Relaxed structures: PtCuZn3Sn2

In PtCuZn3Sn2, one Sn atom in 12 was replaced by Mg, Pb or Bi. All runs used one cell of 42 atoms, in which the atoms and the lattice relaxed.

PtCuZn3Sn2 (P63/mmc), relaxed in r2SCAN:
{"group": "P6_3/mmc", "cell": {"a": 4.301, "c": 15.37}, "sites": [["Cu", "2c", "1/3", "2/3", 0.25], ["Pt", "2a", 0, 0, 0], ["Sn", "4f", "1/3", "2/3", 0.0737], ["Zn", "2d", "1/3", "2/3", 0.75], ["Zn", "4e", 0, 0, 0.1706]]}

PtCuZn3Sn2 (P63/mmc), relaxed in PBEsol:
{"group": "P6_3/mmc", "cell": {"a": 4.281, "c": 15.324}, "sites": [["Cu", "2c", "1/3", "2/3", 0.25], ["Pt", "2a", 0, 0, 0], ["Sn", "4f", "1/3", "2/3", 0.0741], ["Zn", "2d", "1/3", "2/3", 0.75], ["Zn", "4e", 0, 0, 0.1705]]}

PtCuZn3Sn2 (P63/mmc), relaxed in HSE06:
{"group": "P6_3/mmc", "cell": {"a": 4.336, "c": 15.404}, "sites": [["Cu", "2c", "1/3", "2/3", 0.25], ["Pt", "2a", 0, 0, 0], ["Sn", "4f", "1/3", "2/3", 0.0717], ["Zn", "2d", "1/3", "2/3", 0.75], ["Zn", "4e", 0, 0, 0.1694]]}

Mg substituting for Sn in PtCuZn3Sn2 (P63/mmc), 1 in 12, relaxed in r2SCAN:
{"group": "P31m", "cell": {"a": 7.416, "c": 15.399}, "sites": [["Cu", "1a", 0, 0, 0.2486], ["Cu", "2b", "1/3", "2/3", 0.252], ["Cu", "3c", 0, 0.3323, 0.7508], ["Mg", "1a", 0, 0, 0.0679], ["Pt", "3c", 0, 0.6602, 0.0008], ["Pt", "3c", 0, 0.6679, 0.5003], ["Sn", "1a", 0, 0, 0.4235], ["Sn", "2b", "1/3", "2/3", 0.0772], ["Sn", "2b", "1/3", "2/3", 0.4262], ["Sn", "3c", 0, 0.3238, 0.9274], ["Sn", "3c", 0, 0.3335, 0.5748], ["Zn", "1a", 0, 0, 0.755], ["Zn", "2b", "1/3", "2/3", 0.7512], ["Zn", "3c", 0, 0.3335, 0.2431], ["Zn", "3c", 0, 0.6597, 0.8308], ["Zn", "3c", 0, 0.6619, 0.329], ["Zn", "3c", 0, 0.6692, 0.6711], ["Zn", "3c", 0, 0.6795, 0.1692]]}

Mg substituting for Sn in PtCuZn3Sn2 (P63/mmc), 1 in 12, relaxed in PBEsol:
{"group": "P31m", "cell": {"a": 7.382, "c": 15.352}, "sites": [["Cu", "1a", 0, 0, 0.2487], ["Cu", "2b", "1/3", "2/3", 0.2519], ["Cu", "3c", 0, 0.3323, 0.7509], ["Mg", "1a", 0, 0, 0.0684], ["Pt", "3c", 0, 0.66, 0.0006], ["Pt", "3c", 0, 0.6679, 0.5002], ["Sn", "1a", 0, 0, 0.4232], ["Sn", "2b", "1/3", "2/3", 0.0774], ["Sn", "2b", "1/3", "2/3", 0.4259], ["Sn", "3c", 0, 0.3239, 0.9272], ["Sn", "3c", 0, 0.3336, 0.575], ["Zn", "1a", 0, 0, 0.7549], ["Zn", "2b", "1/3", "2/3", 0.7508], ["Zn", "3c", 0, 0.3337, 0.2436], ["Zn", "3c", 0, 0.6593, 0.8307], ["Zn", "3c", 0, 0.6621, 0.329], ["Zn", "3c", 0, 0.6689, 0.6711], ["Zn", "3c", 0, 0.6796, 0.1691]]}

Mg substituting for Sn in PtCuZn3Sn2 (P63/mmc), 1 in 12, relaxed in HSE06:
{"group": "P31m", "cell": {"a": 7.475, "c": 15.447}, "sites": [["Cu", "1a", 0, 0, 0.2495], ["Cu", "2b", "1/3", "2/3", 0.252], ["Cu", "3c", 0, 0.3322, 0.7507], ["Mg", "1a", 0, 0, 0.0666], ["Pt", "3c", 0, 0.6598, 0.0006], ["Pt", "3c", 0, 0.6675, 0.5003], ["Sn", "1a", 0, 0, 0.4258], ["Sn", "2b", "1/3", "2/3", 0.0752], ["Sn", "2b", "1/3", "2/3", 0.4281], ["Sn", "3c", 0, 0.3235, 0.9291], ["Sn", "3c", 0, 0.3332, 0.5727], ["Zn", "1a", 0, 0, 0.7567], ["Zn", "2b", "1/3", "2/3", 0.7514], ["Zn", "3c", 0, 0.3336, 0.2423], ["Zn", "3c", 0, 0.6596, 0.8318], ["Zn", "3c", 0, 0.6621, 0.3303], ["Zn", "3c", 0, 0.6694, 0.6699], ["Zn", "3c", 0, 0.6779, 0.1683]]}

Pb substituting for Sn in PtCuZn3Sn2 (P63/mmc), 1 in 12, relaxed in r2SCAN:
{"group": "P31m", "cell": {"a": 7.463, "c": 15.425}, "sites": [["Cu", "1a", 0, 0, 0.2575], ["Cu", "2b", "1/3", "2/3", 0.2498], ["Cu", "3c", 0, 0.3332, 0.7494], ["Pb", "1a", 0, 0, 0.0781], ["Pt", "3c", 0, 0.6593, 0.9981], ["Pt", "3c", 0, 0.6658, 0.5002], ["Sn", "1a", 0, 0, 0.4293], ["Sn", "2b", "1/3", "2/3", 0.0731], ["Sn", "2b", "1/3", "2/3", 0.4261], ["Sn", "3c", 0, 0.3293, 0.9249], ["Sn", "3c", 0, 0.3334, 0.5736], ["Zn", "1a", 0, 0, 0.75], ["Zn", "2b", "1/3", "2/3", 0.7502], ["Zn", "3c", 0, 0.3312, 0.25], ["Zn", "3c", 0, 0.6565, 0.1711], ["Zn", "3c", 0, 0.6646, 0.8284], ["Zn", "3c", 0, 0.6669, 0.67], ["Zn", "3c", 0, 0.6679, 0.33]]}

Pb substituting for Sn in PtCuZn3Sn2 (P63/mmc), 1 in 12, relaxed in PBEsol:
{"group": "P31m", "cell": {"a": 7.427, "c": 15.378}, "sites": [["Cu", "1a", 0, 0, 0.2572], ["Cu", "2b", "1/3", "2/3", 0.2499], ["Cu", "3c", 0, 0.3331, 0.7494], ["Pb", "1a", 0, 0, 0.0781], ["Pt", "3c", 0, 0.6589, 0.9982], ["Pt", "3c", 0, 0.6658, 0.5002], ["Sn", "1a", 0, 0, 0.4289], ["Sn", "2b", "1/3", "2/3", 0.0736], ["Sn", "2b", "1/3", "2/3", 0.4257], ["Sn", "3c", 0, 0.3287, 0.9247], ["Sn", "3c", 0, 0.3336, 0.574], ["Zn", "1a", 0, 0, 0.7508], ["Zn", "2b", "1/3", "2/3", 0.7498], ["Zn", "3c", 0, 0.3313, 0.2499], ["Zn", "3c", 0, 0.657, 0.1709], ["Zn", "3c", 0, 0.6638, 0.8285], ["Zn", "3c", 0, 0.6676, 0.67], ["Zn", "3c", 0, 0.668, 0.33]]}

Pb substituting for Sn in PtCuZn3Sn2 (P63/mmc), 1 in 12, relaxed in HSE06:
{"group": "P31m", "cell": {"a": 7.527, "c": 15.451}, "sites": [["Cu", "1a", 0, 0, 0.257], ["Cu", "2b", "1/3", "2/3", 0.2498], ["Cu", "3c", 0, 0.3332, 0.7494], ["Pb", "1a", 0, 0, 0.0761], ["Pt", "3c", 0, 0.6597, 0.9983], ["Pt", "3c", 0, 0.666, 0.5002], ["Sn", "1a", 0, 0, 0.431], ["Sn", "2b", "1/3", "2/3", 0.071], ["Sn", "2b", "1/3", "2/3", 0.4283], ["Sn", "3c", 0, 0.3296, 0.927], ["Sn", "3c", 0, 0.3335, 0.5714], ["Zn", "1a", 0, 0, 0.7504], ["Zn", "2b", "1/3", "2/3", 0.7504], ["Zn", "3c", 0, 0.3313, 0.2499], ["Zn", "3c", 0, 0.6575, 0.1698], ["Zn", "3c", 0, 0.6647, 0.8296], ["Zn", "3c", 0, 0.6668, 0.6689], ["Zn", "3c", 0, 0.6672, 0.331]]}

Bi substituting for Sn in PtCuZn3Sn2 (P63/mmc), 1 in 12, relaxed in r2SCAN:
{"group": "P31m", "cell": {"a": 7.483, "c": 15.395}, "sites": [["Bi", "1a", 0, 0, 0.0785], ["Cu", "1a", 0, 0, 0.2585], ["Cu", "2b", "1/3", "2/3", 0.2497], ["Cu", "3c", 0, 0.3332, 0.7493], ["Pt", "3c", 0, 0.6591, 0.998], ["Pt", "3c", 0, 0.6652, 0.5], ["Sn", "1a", 0, 0, 0.4305], ["Sn", "2b", "1/3", "2/3", 0.0722], ["Sn", "2b", "1/3", "2/3", 0.4263], ["Sn", "3c", 0, 0.3305, 0.925], ["Sn", "3c", 0, 0.3335, 0.5731], ["Zn", "1a", 0, 0, 0.7501], ["Zn", "2b", "1/3", "2/3", 0.7495], ["Zn", "3c", 0, 0.3303, 0.2509], ["Zn", "3c", 0, 0.6499, 0.1712], ["Zn", "3c", 0, 0.6654, 0.8283], ["Zn", "3c", 0, 0.6673, 0.6699], ["Zn", "3c", 0, 0.6693, 0.3299]]}

Bi substituting for Sn in PtCuZn3Sn2 (P63/mmc), 1 in 12, relaxed in PBEsol:
{"group": "P31m", "cell": {"a": 7.444, "c": 15.351}, "sites": [["Bi", "1a", 0, 0, 0.0784], ["Cu", "1a", 0, 0, 0.2581], ["Cu", "2b", "1/3", "2/3", 0.2496], ["Cu", "3c", 0, 0.333, 0.7493], ["Pt", "3c", 0, 0.6586, 0.9982], ["Pt", "3c", 0, 0.665, 0.5], ["Sn", "1a", 0, 0, 0.4301], ["Sn", "2b", "1/3", "2/3", 0.0726], ["Sn", "2b", "1/3", "2/3", 0.4257], ["Sn", "3c", 0, 0.3295, 0.9247], ["Sn", "3c", 0, 0.3333, 0.5737], ["Zn", "1a", 0, 0, 0.7506], ["Zn", "2b", "1/3", "2/3", 0.7494], ["Zn", "3c", 0, 0.3303, 0.2507], ["Zn", "3c", 0, 0.6506, 0.1712], ["Zn", "3c", 0, 0.665, 0.8285], ["Zn", "3c", 0, 0.6679, 0.67], ["Zn", "3c", 0, 0.6695, 0.3299]]}

Bi substituting for Sn in PtCuZn3Sn2 (P63/mmc), 1 in 12, relaxed in HSE06:
{"group": "P31m", "cell": {"a": 7.546, "c": 15.422}, "sites": [["Bi", "1a", 0, 0, 0.0763], ["Cu", "1a", 0, 0, 0.2579], ["Cu", "2b", "1/3", "2/3", 0.2497], ["Cu", "3c", 0, 0.3333, 0.7494], ["Pt", "3c", 0, 0.6599, 0.9983], ["Pt", "3c", 0, 0.6654, 0.5], ["Sn", "1a", 0, 0, 0.4319], ["Sn", "2b", "1/3", "2/3", 0.0701], ["Sn", "2b", "1/3", "2/3", 0.4284], ["Sn", "3c", 0, 0.3312, 0.9273], ["Sn", "3c", 0, 0.3334, 0.571], ["Zn", "1a", 0, 0, 0.7499], ["Zn", "2b", "1/3", "2/3", 0.7498], ["Zn", "3c", 0, 0.3304, 0.2509], ["Zn", "3c", 0, 0.6514, 0.17], ["Zn", "3c", 0, 0.6661, 0.8294], ["Zn", "3c", 0, 0.6666, 0.6689], ["Zn", "3c", 0, 0.668, 0.3309]]}
